Relaxed crystal structures

Sr2Th2GeSe3 (I4/mmm), relaxed in r2SCAN:
{"group": "I4/mmm", "cell": {"a": 6.086, "c": 12.268}, "sites": [["Th", "4c", 0, 0.5, 0], ["Sr", "4e", 0, 0, 0.2483], ["Ge", "2a", 0, 0, 0], ["Se", "2b", 0, 0, 0.5], ["Se", "4d", 0, 0.5, 0.25]]}

BaAc9Ge2Se8 (P4/nmm), relaxed in r2SCAN:
{"group": "P4/nmm", "origin": 1, "cell": {"a": 6.391, "c": 32.096}, "sites": [["Ba", "2a", 0, 0, 0], ["Se", "4f", 0, 0, 0.101], ["Ac", "4f", 0, 0, 0.2006], ["Se", "4f", 0, 0, 0.3008], ["Ac", "4f", 0, 0, 0.4007], ["Se", "2b", 0, 0, 0.5], ["Se", "2c", 0, 0.5, -0.0014], ["Ac", "2c", 0, 0.5, 0.1033], ["Ge", "2c", 0, 0.5, 0.2008], ["Ac", "2c", 0, 0.5, 0.2979], ["Se", "2c", 0, 0.5, 0.4], ["Ac", "2c", 0, 0.5, 0.5022], ["Ge", "2c", 0, 0.5, 0.6003], ["Ac", "2c", 0, 0.5, 0.6975], ["Se", "2c", 0, 0.5, 0.7991], ["Ac", "2c", 0, 0.5, 0.8982]]}

BaAc9Ge2S8 (P4/nmm), relaxed in r2SCAN:
{"group": "P4/nmm", "origin": 1, "cell": {"a": 6.226, "c": 31.187}, "sites": [["Ba", "2a", 0, 0, 0], ["S", "4f", 0, 0, 0.1007], ["Ac", "4f", 0, 0, 0.2002], ["S", "4f", 0, 0, 0.3004], ["Ac", "4f", 0, 0, 0.4004], ["S", "2b", 0, 0, 0.5], ["S", "2c", 0, 0.5, -0.0021], ["Ac", "2c", 0, 0.5, 0.1005], ["Ge", "2c", 0, 0.5, 0.2002], ["Ac", "2c", 0, 0.5, 0.2999], ["S", "2c", 0, 0.5, 0.3999], ["Ac", "2c", 0, 0.5, 0.5001], ["Ge", "2c", 0, 0.5, 0.6007], ["Ac", "2c", 0, 0.5, 0.7005], ["S", "2c", 0, 0.5, 0.8005], ["Ac", "2c", 0, 0.5, 0.8987]]}

BaLa9Ge2S8 (P4/nmm), relaxed in r2SCAN:
{"group": "P4/nmm", "origin": 1, "cell": {"a": 6.019, "c": 30.168}, "sites": [["Ba", "2a", 0, 0, 0], ["S", "4f", 0, 0, 0.1033], ["La", "4f", 0, 0, 0.202], ["S", "4f", 0, 0, 0.3015], ["La", "4f", 0, 0, 0.4009], ["S", "2b", 0, 0, 0.5], ["S", "2c", 0, 0.5, -0.0026], ["La", "2c", 0, 0.5, 0.1025], ["Ge", "2c", 0, 0.5, 0.2017], ["La", "2c", 0, 0.5, 0.3014], ["S", "2c", 0, 0.5, 0.4005], ["La", "2c", 0, 0.5, 0.4996], ["Ge", "2c", 0, 0.5, 0.5999], ["La", "2c", 0, 0.5, 0.6998], ["S", "2c", 0, 0.5, 0.7988], ["La", "2c", 0, 0.5, 0.8963]]}

BaAc2ThGeS3 (P4/mmm), relaxed in r2SCAN:
{"group": "P4/mmm", "cell": {"a": 4.354, "c": 12.42}, "sites": [["Ba", "1a", 0, 0, 0], ["S", "1c", 0.5, 0.5, 0], ["S", "2g", 0, 0, 0.2568], ["Ac", "2h", 0.5, 0.5, 0.2537], ["Th", "1b", 0, 0, 0.5], ["Ge", "1d", 0.5, 0.5, 0.5]]}

RaLa9Ge2S8 (P4/nmm), relaxed in r2SCAN:
{"group": "P4/nmm", "origin": 1, "cell": {"a": 6.035, "c": 30.462}, "sites": [["Ra", "2a", 0, 0, 0], ["S", "4f", 0, 0, 0.1067], ["La", "4f", 0, 0, 0.2051], ["S", "4f", 0, 0, 0.3035], ["La", "4f", 0, 0, 0.4018], ["S", "2b", 0, 0, 0.5], ["S", "2c", 0, 0.5, -0.0117], ["La", "2c", 0, 0.5, 0.1081], ["Ge", "2c", 0, 0.5, 0.2045], ["La", "2c", 0, 0.5, 0.3032], ["S", "2c", 0, 0.5, 0.4014], ["La", "2c", 0, 0.5, 0.4996], ["Ge", "2c", 0, 0.5, 0.5988], ["La", "2c", 0, 0.5, 0.6976], ["S", "2c", 0, 0.5, 0.7954], ["La", "2c", 0, 0.5, 0.8918]]}

BaLa9Ge2S8 (R-3m), relaxed in r2SCAN:
{"group": "R-3m", "cell": {"a": 8.504, "c": 104.652}, "sites": [["Ba", "3a", 0, 0, 0], ["Ba", "9e", 0.5, 0, 0], ["S", "6c", 0, 0, 0.352], ["S", "18h", 0.4983, 0.5017, 0.3523], ["La", "6c", 0, 0, 0.7022], ["La", "18h", 0.5005, 0.4995, 0.7017], ["Ge", "6c", 0, 0, 0.0509], ["S", "18h", 0.4986, 0.5014, 0.0513], ["La", "6c", 0, 0, 0.4011], ["La", "18h", 0.5005, 0.4995, 0.4011], ["Ge", "6c", 0, 0, 0.7508], ["S", "18h", 0.4999, 0.5001, 0.751], ["La", "6c", 0, 0, 0.1007], ["La", "18h", 0.5003, 0.4997, 0.1007], ["Ge", "6c", 0, 0, 0.4505], ["S", "18h", 0.5001, 0.4999, 0.4505], ["La", "6c", 0, 0, 0.8003], ["La", "18h", 0.5, 0.5, 0.8003], ["Ge", "6c", 0, 0, 0.1502], ["S", "18h", 0.5, 0.5, 0.1502], ["La", "3b", 0, 0, 0.5], ["La", "9d", 0.5, 0, 0.5]]}

BaLa9Ge2S8 (Pmma), relaxed in r2SCAN:
{"group": "Pmma", "cell": {"a": 6.02, "b": 6.021, "c": 60.335}, "sites": [["S", "2e", 0.25, 0, 0.028], ["La", "2e", 0.25, 0, 0.0783], ["Ge", "2e", 0.25, 0, 0.1279], ["La", "2e", 0.25, 0, 0.1778], ["S", "2e", 0.25, 0, 0.2273], ["La", "2e", 0.25, 0, 0.2768], ["Ge", "2e", 0.25, 0, 0.3268], ["La", "2e", 0.25, 0, 0.3767], ["S", "2e", 0.25, 0, 0.4263], ["La", "2e", 0.25, 0, 0.4754], ["S", "2e", 0.25, 0, 0.5243], ["La", "2e", 0.25, 0, 0.5739], ["S", "2e", 0.25, 0, 0.6236], ["La", "2e", 0.25, 0, 0.6733], ["S", "2e", 0.25, 0, 0.723], ["La", "2e", 0.25, 0, 0.7727], ["S", "2e", 0.25, 0, 0.8223], ["La", "2e", 0.25, 0, 0.8719], ["S", "2e", 0.25, 0, 0.9216], ["Ba", "2e", 0.25, 0, 0.9736], ["Ba", "2f", 0.25, 0.5, 0.0262], ["S", "2f", 0.25, 0.5, 0.0782], ["La", "2f", 0.25, 0.5, 0.1281], ["S", "2f", 0.25, 0.5, 0.1777], ["La", "2f", 0.25, 0.5, 0.2273], ["S", "2f", 0.25, 0.5, 0.277], ["La", "2f", 0.25, 0.5, 0.3266], ["S", "2f", 0.25, 0.5, 0.3763], ["La", "2f", 0.25, 0.5, 0.4258], ["S", "2f", 0.25, 0.5, 0.4752], ["La", "2f", 0.25, 0.5, 0.5244], ["Ge", "2f", 0.25, 0.5, 0.5742], ["La", "2f", 0.25, 0.5, 0.624], ["S", "2f", 0.25, 0.5, 0.6734], ["La", "2f", 0.25, 0.5, 0.7228], ["Ge", "2f", 0.25, 0.5, 0.7728], ["La", "2f", 0.25, 0.5, 0.8229], ["S", "2f", 0.25, 0.5, 0.8723], ["La", "2f", 0.25, 0.5, 0.9211], ["S", "2f", 0.25, 0.5, 0.9706]]}
